Relaxed structures from a DFT study of SiH4 adsorbed on Si0.5Ge0.5(100), with OH on each dimer's Si and H on its Ge, on alternate sides of the row

They can include metastable forms and reference structures, such as a clean host or a free molecule. Learned potentials proposed many of the starting structures, and made any amorphous part.

A slab (Ge28H28O4Si29), relaxed in r2SCAN+rVV10 with the first 32 atoms held:
89
Lattice="11.0667 0 0 0 11.0667 0 0 0 28" pbc="T T F"
H 3.598 0.842 5.015
H 9.121 0.841 5.006
H 4.704 1.916 5.021
H 10.257 1.954 5.036
H 0.807 3.582 5.037
H 6.372 3.599 5.017
H 1.93 4.685 5.029
H 7.483 4.721 5.046
H 9.133 6.326 5.044
H 3.584 6.371 5
H 4.724 7.489 5.036
H 10.237 7.505 5.044
H 0.831 9.102 5.049
H 6.342 9.119 5.042
H 1.928 10.234 5.017
H 7.467 10.225 5.018
Ge 2.767 0 5.959
Ge 8.3 0 5.959
Si 0 2.767 5.959
Ge 5.533 2.767 5.959
Ge 2.767 5.533 5.959
Si 8.3 5.533 5.959
Si 0 8.3 5.959
Si 5.533 8.3 5.959
Si 1.383 1.383 7.343
Ge 6.917 1.383 7.343
Si 4.15 4.15 7.343
Ge 9.683 4.15 7.343
Si 1.383 6.917 7.343
Si 6.917 6.917 7.343
Ge 4.15 9.683 7.343
Ge 9.683 9.683 7.343
Si 2.723 2.808 8.673
Si 0.047 5.518 8.703
Ge 5.539 5.527 8.721
Ge 2.754 8.275 8.742
Si 8.257 8.306 8.688
Si 5.548 11.052 8.714
Ge -0.001 0.042 8.761
Ge 8.333 2.737 8.788
Ge 4.118 1.39 9.986
Ge 9.662 6.907 9.991
Si 1.363 4.129 10.128
Si 6.936 4.155 10.068
Si 1.395 9.696 10.058
Si 9.716 1.394 10.228
Ge 4.167 6.914 10.214
Ge 6.912 9.677 10.166
Ge 5.533 2.773 11.383
Si 8.285 5.539 11.361
Ge 11.047 8.331 11.38
Si 2.772 11.054 11.351
Ge 8.341 0 11.646
Si 0.035 2.763 11.572
Ge 2.728 5.489 11.602
Si 5.545 8.307 11.62
Si 1.457 1.289 12.809
Si 6.986 6.848 12.829
Si 4.091 9.762 12.818
Ge 9.635 4.226 12.856
Ge 1.291 6.973 12.921
Si 9.769 9.617 12.94
Ge 6.829 1.432 12.957
Ge 4.208 4.083 12.955
Si 4.995 0.42 14.125
Ge 3.262 2.164 14.137
Si 6.033 5.107 14.113
Si 10.538 6.024 14.139
Ge 8.802 7.767 14.119
Ge 2.28 8.864 14.1
Si 0.526 10.587 14.073
Ge 7.753 3.349 14.153
H 8.445 0.226 15.433
H 2.817 2.49 15.577
H 8.15 3.037 15.608
O 5.56 5.559 15.637
H 8.365 8.119 15.555
H 2.672 8.53 15.551
O 5.31 10.893 15.636
O 0.131 11.017 15.636
O 10.889 5.483 15.666
H 0.758 0.525 16.085
H 6.116 6.199 16.09
H 5.869 0.35 16.222
H 0.358 6.057 16.219
Si 8.613 0.404 16.893
H 9.534 1.51 17.227
H 7.274 0.78 17.447
H 9.023 10.206 17.542

A slab (Ge28H28O4Si29), relaxed in r2SCAN+rVV10 with the first 32 atoms held:
89
Lattice="11.0667 0 0 0 11.0667 0 0 0 28" pbc="T T F"
H 3.598 0.842 5.015
H 9.121 0.841 5.006
H 4.704 1.916 5.021
H 10.257 1.954 5.036
H 0.807 3.582 5.037
H 6.372 3.599 5.017
H 1.93 4.685 5.029
H 7.483 4.721 5.046
H 9.133 6.326 5.044
H 3.584 6.371 5
H 4.724 7.489 5.036
H 10.237 7.505 5.044
H 0.831 9.102 5.049
H 6.342 9.119 5.042
H 1.928 10.234 5.017
H 7.467 10.225 5.018
Ge 2.767 0 5.959
Ge 8.3 0 5.959
Si 0 2.767 5.959
Ge 5.533 2.767 5.959
Ge 2.767 5.533 5.959
Si 8.3 5.533 5.959
Si 0 8.3 5.959
Si 5.533 8.3 5.959
Si 1.383 1.383 7.343
Ge 6.917 1.383 7.343
Si 4.15 4.15 7.343
Ge 9.683 4.15 7.343
Si 1.383 6.917 7.343
Si 6.917 6.917 7.343
Ge 4.15 9.683 7.343
Ge 9.683 9.683 7.343
Si 2.723 2.809 8.676
Si 0.05 5.516 8.702
Ge 5.536 5.529 8.722
Ge 2.754 8.274 8.741
Si 8.258 8.305 8.688
Si 5.546 11.054 8.714
Ge 0.001 0.04 8.762
Ge 8.332 2.737 8.785
Ge 4.116 1.392 9.992
Ge 9.668 6.905 9.987
Si 1.367 4.133 10.134
Si 6.936 4.158 10.064
Si 1.398 9.693 10.06
Si 9.718 1.397 10.223
Ge 4.159 6.912 10.218
Ge 6.904 9.673 10.162
Ge 5.53 2.784 11.384
Si 8.294 5.534 11.354
Ge 11.055 8.321 11.381
Si 2.772 11.05 11.356
Si 0.035 2.768 11.57
Ge 2.723 5.494 11.624
Si 5.534 8.306 11.62
Ge 8.338 11.065 11.627
Si 1.448 1.284 12.803
Si 6.987 6.843 12.807
Si 4.082 9.757 12.835
Ge 6.834 1.434 12.937
Ge 9.65 4.238 12.862
Si 9.765 9.618 12.914
Ge 4.213 4.088 12.977
Ge 1.288 6.979 12.955
Si 5.01 0.423 14.112
Ge 3.259 2.15 14.126
Si 6.069 5.101 14.11
Ge 8.774 7.79 14.104
Ge 2.259 8.887 14.128
Si 0.488 10.604 14.079
Ge 7.777 3.331 14.151
Si 10.503 6.068 14.167
H 2.848 5.375 15.531
H 8.333 8.142 15.536
H 2.803 2.456 15.569
H 8.169 2.994 15.602
O 5.663 5.603 15.646
H 2.661 8.554 15.575
O 5.373 10.933 15.632
O -0.001 11.053 15.6
O 10.723 5.743 15.77
H 6.244 6.261 16.04
H 0.642 0.457 16.139
H 0.447 5.273 16.054
H 5.918 0.435 16.182
Si 3.078 5.233 16.991
H 3.957 4.086 17.296
H 1.744 4.951 17.603
H 3.591 6.493 17.568
